Relaxed structures from a DFT study of the fcc Cu(111) / 3 Si atoms per nm² / fcc Cu(111) junction

They can include metastable forms and reference structures, such as a clean host or a free molecule. Learned potentials proposed many of the starting structures, and made any amorphous part.

The stack (Cu118Si2), relaxed in r2SCAN under constraints:
120
Lattice="8.7585 0 0 -4.3793 7.5851 0 0 0 32" pbc="T T F"
Cu 2.92 0 6.5
Cu 7.299 0 6.5
Cu 0.73 1.264 6.5
Cu 5.109 1.264 6.5
Cu -1.46 2.528 6.5
Cu 2.92 2.528 6.5
Cu 0.73 3.793 6.5
Cu 5.109 3.793 6.5
Cu -1.46 5.057 6.5
Cu 2.92 5.057 6.5
Cu -3.649 6.321 6.5
Cu 0.73 6.321 6.5
Cu 1.46 0 8.564
Cu 5.839 0 8.564
Cu -0.73 1.264 8.564
Cu 3.649 1.264 8.564
Cu 1.46 2.528 8.564
Cu 5.839 2.528 8.564
Cu -0.73 3.793 8.564
Cu 3.649 3.793 8.564
Cu -2.92 5.057 8.564
Cu 1.46 5.057 8.564
Cu -0.73 6.321 8.564
Cu 3.649 6.321 8.564
Cu 0.009 0.001 10.615
Cu 4.387 0 10.62
Cu 2.197 1.264 10.623
Cu 6.572 1.265 10.622
Cu 0.005 2.529 10.618
Cu 4.384 2.526 10.622
Cu -2.185 3.791 10.616
Cu 2.194 3.796 10.614
Cu 0.006 5.06 10.623
Cu 4.383 5.058 10.616
Cu -2.182 6.321 10.622
Cu 2.193 6.321 10.624
Cu 7.322 0.004 12.67
Cu 0.738 1.269 12.686
Cu 5.112 1.259 12.698
Cu -1.451 2.528 12.686
Cu 2.919 2.544 12.678
Cu 0.736 3.795 12.683
Cu 5.111 3.793 12.678
Cu -1.458 5.044 12.678
Cu 2.926 5.059 12.688
Cu -3.641 6.323 12.682
Cu 0.733 6.323 12.702
Cu -1.448 7.584 12.69
Cu 2.218 1.252 14.745
Cu 6.559 3.789 14.745
Cu 2.201 6.346 14.746
Cu 0.018 0.003 14.753
Si 4.392 0.002 14.757
Cu 6.573 1.259 14.756
Cu 0.01 2.534 14.766
Cu 4.382 2.523 14.756
Cu 2.192 3.8 14.768
Cu 0.008 5.062 14.766
Cu 4.388 5.061 14.755
Cu -2.17 6.321 14.754
Cu 2.934 -0.001 16.811
Cu 7.326 0.013 16.835
Cu 0.744 1.278 16.823
Cu 5.115 1.266 16.813
Cu -1.448 2.542 16.824
Cu 2.908 2.548 16.835
Si 0.734 3.799 16.811
Cu 5.107 3.797 16.827
Cu -1.455 5.04 16.834
Cu 2.915 5.065 16.826
Cu -3.642 6.325 16.825
Cu 0.739 6.325 16.811
Cu 0.017 0.01 18.898
Cu 4.393 0.004 18.892
Cu 2.209 1.254 18.898
Cu 6.578 1.276 18.89
Cu 0.014 2.543 18.875
Cu 4.386 2.53 18.889
Cu 2.193 3.802 18.884
Cu 6.561 3.798 18.906
Cu 0.015 5.061 18.871
Cu 4.386 5.064 18.893
Cu -2.179 6.325 18.888
Cu 2.208 6.344 18.898
Cu -0.725 1.275 20.946
Cu 1.464 2.536 20.949
Cu -0.722 3.801 20.949
Cu 3.652 3.799 20.948
Cu 1.463 5.065 20.95
Cu -0.724 6.326 20.947
Cu 1.466 0.006 20.956
Cu 5.843 0.009 20.956
Cu 3.655 1.271 20.955
Cu 5.842 2.535 20.956
Cu -2.916 5.067 20.955
Cu 3.654 6.328 20.956
Cu 2.918 0.008 23.009
Cu 7.297 0.008 23.009
Cu 0.728 1.272 23.009
Cu 5.108 1.272 23.009
Cu -1.461 2.537 23.009
Cu 2.918 2.537 23.009
Cu 0.728 3.801 23.009
Cu 5.108 3.801 23.009
Cu -1.461 5.065 23.009
Cu 2.918 5.065 23.009
Cu -3.651 6.329 23.009
Cu 0.728 6.329 23.009
Cu -0.002 0.008 25.073
Cu 4.378 0.008 25.073
Cu 2.188 1.272 25.073
Cu 6.567 1.272 25.073
Cu -0.002 2.537 25.073
Cu 4.378 2.537 25.073
Cu -2.191 3.801 25.073
Cu 2.188 3.801 25.073
Cu -0.002 5.065 25.073
Cu 4.378 5.065 25.073
Cu -2.191 6.329 25.073
Cu 2.188 6.329 25.073

The stack (Cu118Si2), relaxed in r2SCAN under constraints:
120
Lattice="8.7585 0 0 -4.3793 7.5851 0 0 0 32" pbc="T T F"
Cu 2.92 0 6.5
Cu 7.299 0 6.5
Cu 0.73 1.264 6.5
Cu 5.109 1.264 6.5
Cu -1.46 2.528 6.5
Cu 2.92 2.528 6.5
Cu 0.73 3.793 6.5
Cu 5.109 3.793 6.5
Cu -1.46 5.057 6.5
Cu 2.92 5.057 6.5
Cu -3.649 6.321 6.5
Cu 0.73 6.321 6.5
Cu 1.46 0 8.564
Cu 5.839 0 8.564
Cu -0.73 1.264 8.564
Cu 3.649 1.264 8.564
Cu 1.46 2.528 8.564
Cu 5.839 2.528 8.564
Cu -0.73 3.793 8.564
Cu 3.649 3.793 8.564
Cu -2.92 5.057 8.564
Cu 1.46 5.057 8.564
Cu -0.73 6.321 8.564
Cu 3.649 6.321 8.564
Cu 0.004 0.001 10.619
Cu 4.383 0.001 10.619
Cu 2.194 1.262 10.62
Cu 6.574 1.262 10.62
Cu 0.008 2.528 10.618
Cu 4.387 2.528 10.618
Cu -2.185 3.795 10.62
Cu 2.194 3.795 10.62
Cu 0.004 5.056 10.619
Cu 4.383 5.056 10.619
Cu -2.184 6.321 10.621
Cu 2.196 6.321 10.621
Cu 0.74 1.262 12.687
Cu 5.119 1.262 12.687
Cu -1.445 2.528 12.674
Cu 2.934 2.528 12.674
Cu 0.74 3.795 12.687
Cu 5.119 3.795 12.687
Cu -1.448 5.059 12.692
Cu 2.931 5.059 12.692
Cu -3.641 6.321 12.68
Cu 0.738 6.321 12.68
Cu -1.448 7.583 12.692
Cu 2.931 7.583 12.692
Cu 2.207 1.276 14.745
Cu 6.586 1.276 14.745
Cu -2.172 3.781 14.745
Cu 2.207 3.781 14.745
Cu 0.013 2.528 14.754
Cu 4.392 2.528 14.754
Cu 0.012 5.059 14.767
Cu 4.391 5.059 14.768
Cu -2.196 6.321 14.758
Cu 2.183 6.321 14.758
Cu -4.367 7.583 14.767
Cu 0.012 7.583 14.768
Cu 0.751 1.255 16.828
Cu 5.131 1.255 16.827
Cu -1.438 2.528 16.829
Cu 2.941 2.528 16.829
Cu 0.751 3.801 16.827
Cu 5.131 3.802 16.828
Cu -1.448 5.065 16.825
Cu 2.931 5.065 16.825
Si -3.639 6.321 16.817
Si 0.74 6.321 16.817
Cu -1.448 7.577 16.825
Cu 2.931 7.577 16.825
Cu 2.213 1.275 18.907
Cu 6.593 1.275 18.907
Cu 0.023 2.528 18.898
Cu 4.403 2.528 18.898
Cu -2.166 3.782 18.907
Cu 2.213 3.782 18.907
Cu 0.014 5.061 18.88
Cu 4.393 5.061 18.881
Cu -2.199 6.321 18.89
Cu 2.18 6.321 18.891
Cu -4.366 7.581 18.881
Cu 0.014 7.582 18.881
Cu -0.723 6.321 20.948
Cu 3.656 6.321 20.949
Cu 1.467 0 20.956
Cu 5.846 0 20.956
Cu -0.717 1.262 20.954
Cu 3.662 1.262 20.954
Cu 1.469 2.529 20.962
Cu 5.849 2.529 20.962
Cu -0.717 3.796 20.954
Cu 3.662 3.795 20.954
Cu -2.912 5.057 20.956
Cu 1.467 5.057 20.956
Cu 2.921 0 23.012
Cu 7.3 0 23.012
Cu 0.731 1.265 23.012
Cu 5.111 1.265 23.012
Cu -1.458 2.529 23.012
Cu 2.921 2.529 23.012
Cu 0.731 3.793 23.012
Cu 5.111 3.793 23.012
Cu -1.458 5.057 23.012
Cu 2.921 5.057 23.012
Cu -3.648 6.321 23.012
Cu 0.731 6.321 23.012
Cu 0.001 0 25.076
Cu 4.381 0 25.076
Cu 2.191 1.265 25.076
Cu 6.57 1.265 25.076
Cu 0.001 2.529 25.076
Cu 4.381 2.529 25.076
Cu -2.188 3.793 25.076
Cu 2.191 3.793 25.076
Cu 0.001 5.057 25.076
Cu 4.381 5.057 25.076
Cu -2.188 6.321 25.076
Cu 2.191 6.321 25.076

The stack (Cu118Si2), relaxed in r2SCAN under constraints:
120
Lattice="8.7585 0 0 -4.3793 7.5851 0 0 0 32" pbc="T T F"
Cu 2.92 0 6.5
Cu 7.299 0 6.5
Cu 0.73 1.264 6.5
Cu 5.109 1.264 6.5
Cu -1.46 2.528 6.5
Cu 2.92 2.528 6.5
Cu 0.73 3.793 6.5
Cu 5.109 3.793 6.5
Cu -1.46 5.057 6.5
Cu 2.92 5.057 6.5
Cu -3.649 6.321 6.5
Cu 0.73 6.321 6.5
Cu 1.46 0 8.564
Cu 5.839 0 8.564
Cu -0.73 1.264 8.564
Cu 3.649 1.264 8.564
Cu 1.46 2.528 8.564
Cu 5.839 2.528 8.564
Cu -0.73 3.793 8.564
Cu 3.649 3.793 8.564
Cu -2.92 5.057 8.564
Cu 1.46 5.057 8.564
Cu -0.73 6.321 8.564
Cu 3.649 6.321 8.564
Cu 0.005 0.002 10.62
Cu 2.195 1.262 10.63
Cu 6.578 1.265 10.62
Cu 0.007 2.527 10.62
Cu 4.385 2.531 10.614
Cu -2.178 3.793 10.631
Cu 2.201 3.793 10.613
Cu 0.007 5.059 10.62
Cu 4.385 5.055 10.614
Cu -2.18 6.321 10.62
Cu 2.195 6.324 10.63
Cu 0.005 7.584 10.62
Cu 7.309 0.011 12.695
Cu 0.736 1.26 12.695
Cu 5.112 1.28 12.66
Cu -1.439 2.527 12.695
Cu 2.933 2.527 12.679
Cu 0.763 3.793 12.66
Cu 5.121 3.793 12.678
Cu -1.439 5.06 12.694
Cu 2.933 5.059 12.679
Cu 0.736 6.326 12.694
Cu 5.112 6.306 12.66
Cu -1.449 7.576 12.695
Cu 3.654 1.256 14.747
Cu 1.459 2.522 14.747
Cu 5.855 2.525 14.747
Cu -0.712 3.793 14.748
Cu 3.657 3.793 14.745
Cu -2.904 5.061 14.747
Cu 1.459 5.065 14.747
Cu 3.654 6.331 14.747
Cu 5.839 0.009 14.751
Si -0.726 1.265 14.76
Si -0.726 6.322 14.76
Cu -2.919 7.577 14.751
Cu 7.304 0.007 16.807
Cu 0.731 1.264 16.805
Cu 5.106 1.279 16.836
Cu -1.45 2.528 16.807
Cu 2.926 2.529 16.818
Cu 0.753 3.794 16.836
Cu 5.113 3.794 16.817
Cu -1.45 5.059 16.807
Cu 2.926 5.058 16.818
Cu 0.731 6.324 16.805
Cu 5.106 6.309 16.836
Cu -1.454 7.581 16.807
Cu 1.468 0.002 18.882
Cu 5.847 0.002 18.882
Cu -0.722 1.266 18.888
Cu 3.654 1.264 18.891
Cu 1.468 2.526 18.889
Cu 5.851 2.532 18.889
Cu -0.721 3.794 18.883
Cu 3.657 3.794 18.892
Cu -2.907 5.056 18.889
Cu 1.468 5.063 18.889
Cu -0.722 6.323 18.888
Cu 3.654 6.325 18.891
Cu 2.919 0.001 20.954
Cu 7.298 0.003 20.954
Cu 0.73 1.265 20.954
Cu 5.11 1.267 20.952
Cu -1.458 2.531 20.954
Cu 2.92 2.531 20.956
Cu 0.731 3.795 20.952
Cu 5.11 3.795 20.955
Cu -1.458 5.058 20.954
Cu 2.92 5.059 20.956
Cu -3.648 6.323 20.952
Cu 0.73 6.324 20.954
Cu 4.374 0.002 23.009
Cu 8.753 0.002 23.009
Cu 2.184 1.267 23.009
Cu 6.563 1.267 23.009
Cu -0.006 2.531 23.009
Cu 4.374 2.531 23.009
Cu 2.184 3.795 23.009
Cu 6.563 3.795 23.009
Cu -0.006 5.059 23.009
Cu 4.374 5.059 23.009
Cu -2.195 6.323 23.009
Cu 2.184 6.323 23.009
Cu 1.454 0.002 25.074
Cu 5.833 0.002 25.074
Cu 3.644 1.267 25.074
Cu 8.023 1.267 25.074
Cu 1.454 2.531 25.074
Cu 5.833 2.531 25.074
Cu -0.736 3.795 25.074
Cu 3.644 3.795 25.074
Cu 1.454 5.059 25.074
Cu 5.833 5.059 25.074
Cu -0.736 6.323 25.074
Cu 3.644 6.323 25.074

The stack (Cu117Si2), relaxed in r2SCAN under constraints:
119
Lattice="8.7585 0 0 -4.3793 7.5851 0 0 0 32" pbc="T T F"
Cu 2.92 0 6.5
Cu 7.299 0 6.5
Cu 0.73 1.264 6.5
Cu 5.109 1.264 6.5
Cu -1.46 2.528 6.5
Cu 2.92 2.528 6.5
Cu 0.73 3.793 6.5
Cu 5.109 3.793 6.5
Cu -1.46 5.057 6.5
Cu 2.92 5.057 6.5
Cu -3.649 6.321 6.5
Cu 0.73 6.321 6.5
Cu 1.46 0 8.564
Cu 5.839 0 8.564
Cu -0.73 1.264 8.564
Cu 3.649 1.264 8.564
Cu 1.46 2.528 8.564
Cu 5.839 2.528 8.564
Cu -0.73 3.793 8.564
Cu 3.649 3.793 8.564
Cu -2.92 5.057 8.564
Cu 1.46 5.057 8.564
Cu -0.73 6.321 8.564
Cu 3.649 6.321 8.564
Cu 0.002 0.005 10.623
Cu 2.196 1.262 10.616
Cu 6.575 1.267 10.616
Cu 0.009 2.533 10.618
Cu 4.382 2.524 10.623
Cu -2.19 3.798 10.615
Cu 2.19 3.791 10.623
Cu 0.012 5.057 10.647
Cu 4.386 5.057 10.61
Cu -2.19 6.316 10.615
Cu 2.19 6.323 10.623
Cu 0.009 7.581 10.618
Cu 7.292 0.004 12.684
Cu 0.732 1.271 12.68
Cu 5.111 1.258 12.68
Cu 2.913 2.525 12.684
Cu -1.458 2.551 12.656
Cu 0.761 3.806 12.728
Cu 5.104 3.792 12.678
Cu -1.448 5.057 12.688
Cu 2.931 5.057 12.657
Cu 0.761 6.308 12.729
Cu 5.104 6.322 12.678
Cu -1.459 7.563 12.656
Cu 1.454 0.013 14.727
Cu 3.643 1.265 14.73
Cu 8.023 1.265 14.73
Si 1.453 2.532 14.731
Cu 5.833 2.517 14.727
Cu -0.693 3.8 14.736
Cu 3.6 3.8 14.719
Cu 5.834 5.057 14.726
Cu -0.693 6.315 14.736
Cu 3.599 6.314 14.719
Si 1.453 7.583 14.731
Cu 2.148 3.806 16.726
Cu 2.148 6.309 16.726
Cu 4.373 0.004 16.772
Cu 2.176 1.272 16.776
Cu 6.555 1.259 16.776
Cu -0.006 2.526 16.772
Cu 4.366 2.553 16.799
Cu 6.564 3.794 16.778
Cu -0.021 5.058 16.797
Cu 4.358 5.058 16.766
Cu -2.195 6.321 16.778
Cu 4.366 7.562 16.799
Cu 2.902 0.006 18.836
Cu 0.708 1.261 18.843
Cu 5.088 1.27 18.843
Cu 2.895 2.533 18.84
Cu 7.282 2.524 18.836
Cu 0.715 3.791 18.833
Cu 5.095 3.799 18.844
Cu -1.481 5.058 18.849
Cu 2.893 5.058 18.806
Cu 0.715 6.324 18.833
Cu 5.095 6.316 18.844
Cu 2.895 7.582 18.84
Cu 1.443 0.001 20.902
Cu 5.82 0.002 20.903
Cu 3.631 1.268 20.903
Cu 8.011 1.263 20.903
Cu 1.441 2.53 20.903
Cu 5.822 2.53 20.902
Cu -0.745 3.793 20.898
Cu 3.631 3.797 20.893
Cu 1.444 5.058 20.894
Cu 5.823 5.058 20.908
Cu -0.745 6.324 20.898
Cu 3.631 6.319 20.893
Cu 4.366 0.002 22.956
Cu 8.745 0.002 22.956
Cu 2.176 1.266 22.956
Cu 6.555 1.266 22.956
Cu -0.014 2.53 22.956
Cu 4.366 2.53 22.956
Cu 2.176 3.794 22.956
Cu 6.555 3.794 22.956
Cu -0.014 5.059 22.956
Cu 4.366 5.059 22.956
Cu -2.203 6.323 22.956
Cu 2.176 6.323 22.956
Cu 2.906 0.002 25.02
Cu 7.285 0.002 25.02
Cu 0.716 1.266 25.02
Cu 5.096 1.266 25.02
Cu 2.906 2.53 25.02
Cu 7.285 2.53 25.02
Cu 0.716 3.794 25.02
Cu 5.096 3.794 25.02
Cu -1.473 5.059 25.02
Cu 2.906 5.059 25.02
Cu 0.716 6.323 25.02
Cu 5.096 6.323 25.02

The stack (Cu117Si2), relaxed in r2SCAN under constraints:
119
Lattice="8.7585 0 0 -4.3793 7.5851 0 0 0 32" pbc="T T F"
Cu 2.92 0 6.5
Cu 7.299 0 6.5
Cu 0.73 1.264 6.5
Cu 5.109 1.264 6.5
Cu -1.46 2.528 6.5
Cu 2.92 2.528 6.5
Cu 0.73 3.793 6.5
Cu 5.109 3.793 6.5
Cu -1.46 5.057 6.5
Cu 2.92 5.057 6.5
Cu -3.649 6.321 6.5
Cu 0.73 6.321 6.5
Cu 1.46 0 8.564
Cu 5.839 0 8.564
Cu -0.73 1.264 8.564
Cu 3.649 1.264 8.564
Cu 1.46 2.528 8.564
Cu 5.839 2.528 8.564
Cu -0.73 3.793 8.564
Cu 3.649 3.793 8.564
Cu -2.92 5.057 8.564
Cu 1.46 5.057 8.564
Cu -0.73 6.321 8.564
Cu 3.649 6.321 8.564
Cu 2.194 1.261 10.62
Cu 6.574 1.264 10.621
Cu 0.008 2.529 10.619
Cu 4.388 2.526 10.624
Cu -2.183 3.796 10.614
Cu 2.197 3.793 10.614
Cu 0.008 5.059 10.625
Cu 4.384 5.058 10.616
Cu -2.185 6.323 10.62
Cu 2.191 6.321 10.622
Cu -4.377 7.584 10.617
Cu 0.006 7.584 10.627
Cu 2.929 0.001 12.689
Cu 7.301 0 12.682
Cu 0.738 1.259 12.68
Cu 5.125 1.257 12.697
Cu -1.449 2.536 12.67
Cu 2.929 2.527 12.668
Cu 0.748 3.794 12.682
Cu 5.125 3.797 12.677
Cu -1.45 5.061 12.68
Cu 2.927 5.055 12.679
Cu -3.645 6.323 12.685
Cu 0.734 6.324 12.708
Cu -0.724 1.279 14.726
Cu 3.674 1.271 14.741
Cu 1.48 2.519 14.737
Cu 5.854 2.524 14.739
Cu -0.705 3.794 14.729
Cu 3.667 3.777 14.726
Cu -2.908 5.057 14.744
Cu 3.637 6.325 14.737
Cu 1.472 0 14.755
Cu 1.468 5.063 14.76
Cu -0.746 6.346 14.778
Cu 1.443 7.576 14.801
Cu 0.009 0.003 16.795
Cu 2.247 1.225 16.799
Cu 6.573 1.24 16.799
Cu 0.029 2.536 16.796
Cu 4.408 2.509 16.796
Cu -2.168 3.796 16.797
Cu 2.218 3.788 16.798
Cu 0.01 5.122 16.795
Cu 4.387 5.081 16.794
Si -2.185 6.315 16.796
Si 2.188 6.321 16.797
Cu 1.475 0 18.839
Cu -2.906 5.06 18.848
Cu 1.47 5.067 18.835
Cu -0.742 6.347 18.815
Cu 1.448 7.575 18.799
Cu -0.717 1.28 18.866
Cu 3.679 1.273 18.854
Cu 1.485 2.521 18.856
Cu 5.859 2.525 18.856
Cu -0.701 3.795 18.864
Cu 3.672 3.779 18.866
Cu 3.64 6.325 18.855
Cu 2.928 0.003 20.904
Cu 7.3 0.003 20.909
Cu 0.737 1.262 20.911
Cu 5.122 1.26 20.899
Cu -1.451 2.537 20.918
Cu 2.928 2.53 20.921
Cu 0.745 3.796 20.909
Cu 5.123 3.799 20.913
Cu -1.451 5.063 20.911
Cu 2.925 5.057 20.912
Cu -3.646 6.325 20.907
Cu 0.732 6.326 20.89
Cu 0 0.004 22.964
Cu 4.38 0.004 22.964
Cu 2.19 1.268 22.964
Cu 6.569 1.268 22.964
Cu 0 2.532 22.964
Cu 4.38 2.532 22.964
Cu -2.189 3.796 22.964
Cu 2.19 3.796 22.964
Cu 0 5.06 22.964
Cu 4.38 5.06 22.964
Cu -2.189 6.325 22.964
Cu 2.19 6.325 22.964
Cu 1.46 0.004 25.029
Cu 5.839 0.004 25.029
Cu -0.73 1.268 25.029
Cu 3.65 1.268 25.029
Cu 1.46 2.532 25.029
Cu 5.839 2.532 25.029
Cu -0.73 3.796 25.029
Cu 3.65 3.796 25.029
Cu -2.919 5.06 25.029
Cu 1.46 5.06 25.029
Cu -0.73 6.325 25.029
Cu 3.65 6.325 25.029

The stack (Cu116Si2), relaxed in r2SCAN under constraints:
118
Lattice="8.7585 0 0 -4.3793 7.5851 0 0 0 32" pbc="T T F"
Cu 2.92 0 6.5
Cu 7.299 0 6.5
Cu 0.73 1.264 6.5
Cu 5.109 1.264 6.5
Cu -1.46 2.528 6.5
Cu 2.92 2.528 6.5
Cu 0.73 3.793 6.5
Cu 5.109 3.793 6.5
Cu -1.46 5.057 6.5
Cu 2.92 5.057 6.5
Cu -3.649 6.321 6.5
Cu 0.73 6.321 6.5
Cu 1.46 0 8.564
Cu 5.839 0 8.564
Cu -0.73 1.264 8.564
Cu 3.649 1.264 8.564
Cu 1.46 2.528 8.564
Cu 5.839 2.528 8.564
Cu -0.73 3.793 8.564
Cu 3.649 3.793 8.564
Cu -2.92 5.057 8.564
Cu 1.46 5.057 8.564
Cu -0.73 6.321 8.564
Cu 3.649 6.321 8.564
Cu 0.006 0.001 10.625
Cu 4.377 0.001 10.626
Cu 2.198 1.262 10.633
Cu 6.571 1.263 10.61
Cu 0.008 2.521 10.616
Cu 4.386 2.531 10.615
Cu -2.179 3.795 10.619
Cu 2.2 3.791 10.619
Cu 0.006 5.055 10.615
Cu 4.387 5.065 10.616
Cu -2.181 6.325 10.633
Cu 2.191 6.323 10.61
Cu 2.917 0.001 12.733
Cu 7.297 0.001 12.674
Cu 0.745 1.256 12.697
Cu 5.109 1.268 12.674
Cu -1.448 2.52 12.668
Cu 2.94 2.526 12.69
Cu 0.742 3.783 12.661
Cu 5.121 3.804 12.66
Cu -1.439 5.061 12.69
Cu 2.931 5.067 12.668
Cu -3.634 6.331 12.697
Cu 0.73 6.319 12.674
Cu 5.823 0.002 14.719
Cu -0.715 1.264 14.735
Cu 1.493 2.523 14.734
Cu 5.845 2.55 14.709
Cu -0.711 3.786 14.726
Cu 3.669 3.803 14.726
Cu 1.466 5.039 14.709
Cu -2.887 5.065 14.734
Cu 3.664 6.324 14.735
Cu 3.634 1.256 14.795
Cu -0.745 6.333 14.795
Cu 1.455 0.002 14.874
Si 4.321 0.003 16.772
Si 8.68 0.003 16.772
Cu 6.545 1.257 16.767
Cu 0.048 2.491 16.773
Cu 4.381 2.526 16.773
Cu -2.163 3.812 16.77
Cu 2.216 3.778 16.77
Cu 0.002 5.064 16.773
Cu 4.427 5.099 16.773
Cu 2.166 6.333 16.767
Cu 1.453 0.004 18.674
Cu 5.825 0.003 18.819
Cu -0.716 1.266 18.808
Cu 3.634 1.254 18.753
Cu 1.494 2.525 18.81
Cu 5.849 2.551 18.83
Cu -0.709 3.79 18.817
Cu 3.67 3.802 18.817
Cu 1.469 5.041 18.831
Cu -2.885 5.067 18.81
Cu -0.745 6.338 18.753
Cu 3.664 6.326 18.808
Cu 2.912 0.004 20.82
Cu 0.741 1.26 20.848
Cu -3.638 6.333 20.848
Cu 7.294 0.004 20.866
Cu 5.106 1.271 20.864
Cu -1.452 2.526 20.869
Cu 2.934 2.528 20.853
Cu 0.737 3.788 20.876
Cu 5.116 3.806 20.876
Cu -1.446 5.066 20.853
Cu 2.927 5.068 20.869
Cu 0.727 6.323 20.864
Cu -0.002 0.005 22.914
Cu 4.377 0.005 22.914
Cu 2.187 1.269 22.914
Cu 6.567 1.269 22.914
Cu -0.002 2.533 22.914
Cu 4.377 2.533 22.914
Cu -2.192 3.798 22.914
Cu 2.187 3.798 22.914
Cu -0.002 5.062 22.914
Cu 4.377 5.062 22.914
Cu -2.192 6.326 22.914
Cu 2.188 6.326 22.914
Cu 1.458 0.005 24.978
Cu 5.837 0.005 24.978
Cu -0.732 1.269 24.978
Cu 3.647 1.269 24.978
Cu 1.458 2.533 24.978
Cu 5.837 2.533 24.978
Cu -0.732 3.798 24.978
Cu 3.647 3.798 24.978
Cu -2.922 5.062 24.978
Cu 1.458 5.062 24.978
Cu -0.732 6.326 24.978
Cu 3.647 6.326 24.978

One of the parted halves (Cu60), relaxed in r2SCAN with the first 24 atoms held:
60
Lattice="8.7585 0 0 -4.3793 7.5851 0 0 0 32" pbc="T T F"
Cu 2.92 0 6.5
Cu 7.299 0 6.5
Cu 0.73 1.264 6.5
Cu 5.109 1.264 6.5
Cu -1.46 2.528 6.5
Cu 2.92 2.528 6.5
Cu 0.73 3.793 6.5
Cu 5.109 3.793 6.5
Cu -1.46 5.057 6.5
Cu 2.92 5.057 6.5
Cu -3.649 6.321 6.5
Cu 0.73 6.321 6.5
Cu 1.46 0 8.564
Cu 5.839 0 8.564
Cu -0.73 1.264 8.564
Cu 3.649 1.264 8.564
Cu 1.46 2.528 8.564
Cu 5.839 2.528 8.564
Cu -0.73 3.793 8.564
Cu 3.649 3.793 8.564
Cu -2.92 5.057 8.564
Cu 1.46 5.057 8.564
Cu -0.73 6.321 8.564
Cu 3.649 6.321 8.564
Cu 0.006 0.002 10.62
Cu 4.385 0.001 10.619
Cu 2.196 1.265 10.62
Cu 6.575 1.265 10.62
Cu 0.005 2.529 10.619
Cu 4.385 2.53 10.621
Cu -2.183 3.793 10.62
Cu 2.195 3.792 10.62
Cu 0.006 5.057 10.621
Cu 4.386 5.057 10.62
Cu -2.185 6.322 10.619
Cu 2.196 6.322 10.621
Cu 2.931 0.001 12.676
Cu 7.31 0.001 12.677
Cu 0.742 1.266 12.678
Cu 5.121 1.266 12.676
Cu -1.449 2.529 12.677
Cu 2.93 2.529 12.677
Cu 0.742 3.793 12.677
Cu 5.121 3.794 12.678
Cu -1.448 5.058 12.677
Cu 2.931 5.058 12.677
Cu -3.638 6.321 12.678
Cu 0.741 6.323 12.678
Cu 1.466 0.001 14.719
Cu 5.846 0.001 14.719
Cu -0.725 1.265 14.72
Cu 3.655 1.265 14.718
Cu 1.465 2.528 14.721
Cu 5.845 2.53 14.719
Cu -0.724 3.793 14.719
Cu 3.656 3.794 14.72
Cu -2.913 5.058 14.72
Cu 1.463 5.058 14.72
Cu -0.725 6.322 14.72
Cu 3.656 6.321 14.719

One of the parted halves (Cu58Si2), relaxed in r2SCAN with the first 24 atoms held:
60
Lattice="8.7585 0 0 -4.3793 7.5851 0 0 0 32" pbc="T T F"
Cu 4.375 0.002 23.003
Cu 8.755 0.002 23.003
Cu 2.186 1.266 23.003
Cu 6.565 1.266 23.003
Cu -0.004 2.53 23.003
Cu 4.375 2.53 23.003
Cu 2.186 3.794 23.003
Cu 6.565 3.794 23.003
Cu -0.004 5.059 23.003
Cu 4.375 5.059 23.003
Cu -2.193 6.323 23.003
Cu 2.186 6.323 23.003
Cu 1.456 0.002 25.068
Cu 5.835 0.002 25.068
Cu 3.646 1.266 25.068
Cu 8.025 1.266 25.068
Cu 1.456 2.53 25.068
Cu 5.835 2.53 25.068
Cu -0.734 3.794 25.068
Cu 3.646 3.794 25.068
Cu 1.456 5.059 25.068
Cu 5.835 5.059 25.068
Cu -0.734 6.323 25.068
Cu 3.646 6.323 25.068
Cu 2.201 1.232 16.817
Cu 6.581 1.232 16.817
Cu 4.386 2.529 16.849
Cu -2.179 3.827 16.817
Cu 2.203 3.827 16.816
Cu 0.01 5.09 16.795
Cu 4.387 5.09 16.794
Si -2.184 6.322 16.816
Si 2.196 6.321 16.816
Cu 0.009 7.555 16.795
Cu 4.388 7.554 16.793
Cu 0.008 2.53 16.851
Cu -0.71 1.263 18.882
Cu 3.669 1.264 18.882
Cu 1.483 2.53 18.86
Cu 5.861 2.531 18.86
Cu -0.711 3.797 18.883
Cu 3.668 3.797 18.883
Cu -2.913 5.069 18.886
Cu 1.467 5.069 18.886
Cu -0.737 6.323 18.899
Cu 3.642 6.322 18.899
Cu -2.914 7.575 18.885
Cu 1.467 7.575 18.885
Cu 0.738 1.266 20.935
Cu 5.116 1.265 20.935
Cu -1.456 2.531 20.936
Cu 2.923 2.531 20.938
Cu 0.737 3.794 20.935
Cu 5.117 3.795 20.935
Cu 2.927 0.007 20.953
Cu 7.306 0.006 20.953
Cu -1.452 5.053 20.953
Cu 2.928 5.054 20.953
Cu -3.649 6.323 20.953
Cu 0.731 6.323 20.955
